Relaxed structures: VHI

In VHI, every V atom was replaced by Ti, Cr or Mn. Each began in the structure of VHI, and the atoms and the lattice relaxed within its symmetry.

CrHI (P63/mmc), held on the lattice of VHI, spin-polarized, relaxed in PBE (GPAW):
{"group": "P6_3/mmc", "cell": {"a": 4.802, "c": 7.146}, "sites": [["Cr", "2b", 0, 0, 0.25], ["H", "2a", 0, 0, 0], ["I", "2d", "1/3", "2/3", 0.75]]}
